Relaxed structures from a DFT study of a stack of amorphous Al2O3 on monolayer MoS2

They can include metastable forms and reference structures, such as a clean host or a free molecule. Learned potentials proposed many of the starting structures, and made any amorphous part.

A periodic cell (Al60H8Mo16O94S32), relaxed in r2SCAN+rVV10:
210
Lattice="12.6898 0 0 0 10.9897 0 0 0 19.6064" pbc="T T T"
S 3.609 1.654 1.52
S 6.776 1.653 1.521
S 9.945 1.651 1.526
S 2.01 4.393 1.545
S 5.188 4.395 1.521
S 8.359 4.399 1.517
S 11.542 4.397 1.516
S 0.436 7.145 1.497
S 3.615 7.136 1.512
S 6.775 7.144 1.525
S 9.938 7.155 1.515
S 2.037 9.886 1.526
S 5.197 9.891 1.521
S 8.359 9.893 1.522
S 11.504 9.894 1.532
S 0.406 1.665 1.594
Mo 2.025 0.738 3.079
Mo 5.191 0.735 3.079
Mo 8.357 0.734 3.08
Mo 11.521 0.727 3.097
Mo 0.426 3.502 3.115
Mo 3.605 3.481 3.088
Mo 6.775 3.483 3.082
Mo 9.95 3.493 3.076
Mo 2.022 6.235 3.07
Mo 5.191 6.222 3.082
Mo 8.362 6.227 3.075
Mo 11.536 6.238 3.057
Mo 0.418 8.972 3.059
Mo 3.619 8.962 3.075
Mo 6.781 8.978 3.083
Mo 9.94 8.98 3.089
S 3.608 1.643 4.633
S 6.773 1.651 4.642
S 9.94 1.662 4.634
S 5.191 4.392 4.645
S 8.364 4.398 4.64
S 11.523 4.436 4.626
S 0.431 7.149 4.622
S 3.606 7.138 4.639
S 6.778 7.143 4.639
S 9.954 7.144 4.629
S 2.01 9.869 4.59
S 5.192 9.893 4.639
S 8.359 9.896 4.649
S 11.537 9.882 4.643
S 0.43 1.65 4.654
S 2.025 4.42 4.651
H 1.961 10.637 6.577
H 8.33 6.987 6.766
H 9.054 2.036 7.08
H 3.215 2.335 7.304
O 2.243 2.642 7.348
O 11.375 3.527 7.326
O 2.285 10.912 7.448
O 10.546 9.16 7.646
O 11.649 6.597 7.684
O 8.517 6.902 7.713
O 12.348 0.652 7.824
O 4.716 2.046 7.771
O 0.755 8.909 7.849
O 9.456 1.663 7.87
O 6.643 4.565 8.005
O 1.072 5.353 8.049
O 3.853 4.796 8.101
Al 12.002 4.908 8.11
Al 1.343 1.319 8.218
Al 11.257 2.044 8.176
Al 10.228 7.566 8.182
Al 11.997 9.884 8.21
Al 0.775 7.156 8.289
O 2.731 7.582 8.307
Al 5.248 3.613 8.398
O 4.549 9.898 8.432
Al 2.195 4.064 8.466
Al 2.527 9.385 8.462
Al 7.124 6.082 8.606
O 5.618 7.143 8.582
Al 5.156 0.619 8.69
Al 3.959 6.423 8.761
O 6.826 1.084 9.12
O 0.495 2.772 9.198
Al 8.542 1.414 9.395
Al 5.533 8.736 9.373
O 2.364 1.114 9.658
O 11.573 4.854 9.847
O 10.881 1.943 9.94
O 10.107 7.244 9.891
O 0.248 7.327 9.997
O 12.02 9.912 9.997
O 9.367 0.054 10.161
O 5.254 3.399 10.194
O 2.622 3.772 10.155
O 6.899 9.356 10.242
O 2.17 9.661 10.231
O 7.604 6.202 10.31
O 4.861 0.554 10.503
O 3.704 6.172 10.521
Al 1.612 2.391 10.646
O 8.021 2.585 10.636
Al 11.778 3.303 10.674
Al 11.535 6.428 10.747
Al 11.225 0.299 10.81
Al 6.202 1.934 10.862
O 4.662 8.575 10.897
Al 0.585 8.866 10.9
Al 3.129 0.154 10.951
Al 3.993 4.46 11.108
Al 8.24 10.116 11.087
Al 8.937 7.164 11.312
O 0.17 0.919 11.389
Al 3.43 7.566 11.639
O 0.492 3.254 11.834
Al 6.84 5.625 11.784
O 9.174 8.85 11.848
Al 5.637 9.96 11.753
O 7.062 0.191 11.997
O 10.559 3.557 12.027
O 2.616 1.682 12.141
Al 8.844 3.14 12.062
O 10.245 6.251 12.098
O 1.77 7.949 12.138
O 12.576 5.72 12.247
O 5.321 4.979 12.289
O 12.06 8.438 12.312
O 3.915 10.359 12.427
O 10.646 10.851 12.499
O 5.873 2.295 12.629
O 2.876 4.398 12.64
O 7.713 4.332 12.684
O 7.743 6.814 12.737
Al 0.761 1.551 12.913
Al 10.559 9.133 13.024
Al 1.007 4.448 13.091
Al 10.951 4.963 13.092
Al 0.47 7.189 13.131
O 8.828 1.823 13.204
O 6.216 9.038 13.195
O 4.019 7.143 13.322
Al 7.09 1.264 13.623
Al 3.215 2.721 13.617
Al 10.327 1.071 13.711
Al 6.092 3.835 13.692
O 1.423 0.048 13.801
Al 3.16 10.837 13.882
Al 3.391 5.61 14.021
O 12.011 1.567 14.087
O 1.484 2.873 14.136
Al 8.117 5.752 14.105
O 1.563 5.896 14.147
Al 4.923 8.405 14.175
O 12.188 4.367 14.306
O 9.647 4.827 14.312
O 4.343 3.903 14.488
O 9.478 8.67 14.471
O 3.753 1.31 14.665
O 12.104 7.174 14.666
O 6.886 2.636 14.826
O 6.564 5.273 14.809
Al 7.503 9.158 14.763
O 6.962 10.922 14.809
O 3.668 9.505 14.942
O 11.725 9.773 14.918
Al 0.268 10.974 15.11
O 9.788 0.454 15.221
Al 12.605 2.854 15.386
O 6.041 8.257 15.509
Al 0.072 5.665 15.662
O 8.474 6.597 15.719
O 3.654 5.889 15.82
Al 10.141 7.151 15.762
Al 9.927 4.369 16.037
Al 12.553 8.399 15.993
Al 10.049 9.821 16.029
O 10.819 2.841 16.23
O 1.156 9.657 16.231
O 0.519 1.319 16.264
Al 4.437 4.354 16.255
Al 4.1 1.457 16.416
O 11.024 5.696 16.401
O 8.264 9.642 16.436
O 0.693 4.139 16.478
Al 2.896 9.545 16.523
Al 7.04 2.775 16.593
Al 7.111 5.533 16.597
O 0.983 7.027 16.62
Al 7.086 0.04 16.652
Al 9.868 1.42 16.687
O 3.371 3.032 16.823
O 8.355 4.154 16.783
O 10.911 8.37 16.777
O 5.755 1.337 16.89
O 5.925 4.11 17.056
Al 2.654 6.637 17.121
O 3.031 0.219 17.213
O 8.179 1.461 17.15
Al 5.59 8.097 17.202
O 3.656 8.161 17.337
O 10.595 0.023 17.484
Al 1.983 3.84 17.622
Al 1.376 0.798 17.687
O 6.343 6.669 17.688
O 5.967 9.809 17.699
H 11.36 10.889 18.076
O 2.636 5.308 18.214
H 5.451 10.25 18.383
O 1.537 2.377 18.561
O 0.371 10.852 18.729
H 0.536 9.937 18.958
H 1.029 2.379 19.394

A periodic cell (Al60H8Mo16O94S32), relaxed in HSE06+D3(BJ):
210
Lattice="12.6898 0 0 0 10.9897 0 0 0 19.6064" pbc="T T T"
S 0.407 7.22 1.545
S 0.381 1.746 1.622
S 3.581 1.732 1.562
S 6.747 1.73 1.561
S 9.918 1.729 1.568
S 1.981 4.471 1.585
S 5.158 4.472 1.563
S 8.331 4.475 1.56
S 11.513 4.475 1.56
S 3.584 7.212 1.558
S 6.745 7.219 1.567
S 9.911 7.231 1.559
S 2.006 9.962 1.573
S 5.169 9.966 1.562
S 8.331 9.969 1.564
S 11.477 9.971 1.574
Mo 1.995 0.819 3.098
Mo 5.162 0.811 3.098
Mo 8.328 0.811 3.1
Mo 11.496 0.806 3.116
Mo 0.397 3.578 3.134
Mo 3.576 3.558 3.108
Mo 6.746 3.559 3.103
Mo 9.922 3.569 3.1
Mo 1.992 6.311 3.096
Mo 5.161 6.298 3.105
Mo 8.333 6.303 3.098
Mo 11.508 6.313 3.085
Mo 0.388 9.049 3.086
Mo 3.591 9.039 3.098
Mo 6.752 9.054 3.105
Mo 9.912 9.057 3.111
S 3.581 1.721 4.631
S 6.744 1.727 4.641
S 9.911 1.737 4.633
S 5.162 4.469 4.646
S 8.334 4.474 4.641
S 11.495 4.509 4.632
S 0.401 7.225 4.628
S 3.577 7.215 4.642
S 6.749 7.219 4.641
S 9.924 7.22 4.631
S 1.981 9.952 4.592
S 5.164 9.97 4.64
S 8.33 9.973 4.649
S 11.507 9.962 4.644
S 0.403 1.727 4.651
S 1.996 4.492 4.653
H 1.983 10.617 6.596
H 8.346 6.966 6.78
H 9.067 1.967 7.072
H 3.224 2.311 7.332
O 11.403 3.496 7.331
O 2.258 2.614 7.371
O 2.283 10.881 7.475
O 11.666 6.558 7.696
O 8.527 6.878 7.722
O 10.573 9.121 7.664
O 12.36 0.627 7.839
O 4.732 2.028 7.787
O 9.469 1.634 7.875
O 0.764 8.875 7.868
O 6.638 4.556 8.015
O 3.858 4.776 8.119
Al 12.023 4.871 8.125
O 1.087 5.326 8.068
Al 1.349 1.296 8.239
Al 11.266 2.019 8.177
Al 10.249 7.53 8.193
Al 12.013 9.856 8.228
Al 0.78 7.124 8.306
O 2.738 7.559 8.325
Al 5.255 3.595 8.412
O 4.562 9.885 8.435
Al 2.207 4.037 8.485
Al 2.52 9.357 8.482
Al 7.127 6.066 8.615
O 5.62 7.127 8.593
Al 5.169 0.602 8.702
Al 3.964 6.401 8.778
O 6.839 1.068 9.132
O 0.511 2.751 9.211
Al 8.558 1.392 9.403
Al 5.528 8.719 9.376
O 2.366 1.09 9.675
O 10.884 1.917 9.933
O 11.586 4.814 9.854
O 10.117 7.2 9.895
O 0.246 7.297 10.006
O 12.039 9.896 10.011
O 9.374 0.028 10.165
O 5.267 3.377 10.202
O 2.64 3.742 10.166
O 6.89 9.343 10.245
O 2.17 9.639 10.244
O 7.608 6.183 10.314
O 4.87 0.531 10.508
O 3.712 6.148 10.532
O 8.039 2.566 10.633
Al 1.624 2.369 10.658
Al 11.799 3.261 10.677
Al 11.541 6.386 10.748
Al 11.235 0.28 10.81
Al 6.224 1.914 10.858
O 4.655 8.559 10.894
Al 0.589 8.832 10.906
Al 3.139 0.129 10.953
Al 4.008 4.437 11.111
Al 8.241 10.091 11.082
Al 8.95 7.131 11.313
O 0.16 0.934 11.387
Al 3.43 7.546 11.637
Al 5.643 9.951 11.736
O 0.51 3.243 11.836
Al 6.853 5.602 11.785
O 9.179 8.823 11.831
O 7.074 0.173 11.986
O 10.574 3.524 12.021
O 2.622 1.658 12.148
Al 8.86 3.116 12.058
O 10.255 6.22 12.096
O 1.77 7.918 12.131
O 12.579 5.691 12.243
O 5.334 4.959 12.285
O 12.067 8.413 12.311
O 3.922 10.341 12.422
O 10.656 10.823 12.49
O 5.898 2.274 12.615
O 2.887 4.374 12.64
O 7.727 4.308 12.67
O 7.759 6.785 12.732
Al 0.765 1.541 12.912
Al 10.563 9.108 13.008
Al 1.016 4.428 13.091
Al 10.966 4.93 13.079
Al 0.47 7.158 13.12
O 8.846 1.796 13.191
O 6.225 9.023 13.171
O 4.021 7.13 13.316
Al 7.108 1.246 13.602
Al 3.213 2.706 13.614
Al 10.341 1.044 13.697
Al 6.105 3.807 13.676
O 1.424 0.034 13.785
Al 3.159 10.834 13.864
Al 3.4 5.59 14.003
O 12.016 1.548 14.078
O 1.487 2.856 14.131
Al 8.134 5.713 14.088
O 1.57 5.877 14.127
Al 4.924 8.407 14.146
O 12.198 4.344 14.297
O 9.66 4.787 14.292
O 9.485 8.649 14.447
O 4.357 3.876 14.469
O 3.752 1.297 14.653
O 12.103 7.147 14.65
Al 7.504 9.144 14.733
O 6.899 2.611 14.804
O 6.581 5.241 14.789
O 6.969 10.904 14.78
O 3.675 9.503 14.918
O 11.731 9.753 14.906
Al 0.276 10.949 15.096
O 9.796 0.429 15.199
Al 12.606 2.831 15.375
O 6.044 8.246 15.473
Al 0.073 5.642 15.647
O 8.497 6.558 15.69
Al 10.157 7.124 15.729
O 3.656 5.852 15.798
Al 9.932 4.345 16.015
Al 12.555 8.377 15.973
Al 10.052 9.793 15.999
O 0.521 1.295 16.249
O 10.819 2.815 16.215
Al 4.452 4.327 16.227
O 1.165 9.627 16.189
Al 4.105 1.436 16.398
O 11.03 5.668 16.38
O 8.266 9.622 16.4
O 0.696 4.115 16.462
Al 2.897 9.527 16.492
Al 7.092 0.02 16.616
Al 7.049 2.75 16.565
Al 7.123 5.504 16.567
O 0.984 7.002 16.593
Al 9.871 1.39 16.662
O 10.911 8.342 16.747
O 3.384 3.014 16.806
O 8.362 4.128 16.761
O 5.76 1.31 16.863
O 5.936 4.083 17.031
O 8.182 1.436 17.121
Al 2.654 6.613 17.088
O 3.029 0.2 17.191
Al 5.596 8.073 17.159
O 3.658 8.137 17.293
O 10.589 10.983 17.462
Al 1.995 3.826 17.595
O 6.349 6.647 17.64
Al 1.383 0.792 17.671
O 5.978 9.776 17.672
H 11.36 10.855 18.039
O 2.631 5.294 18.188
H 5.485 10.205 18.374
O 1.557 2.368 18.547
O 0.357 10.848 18.683
H 0.613 10.049 19.136
H 1.034 2.377 19.363
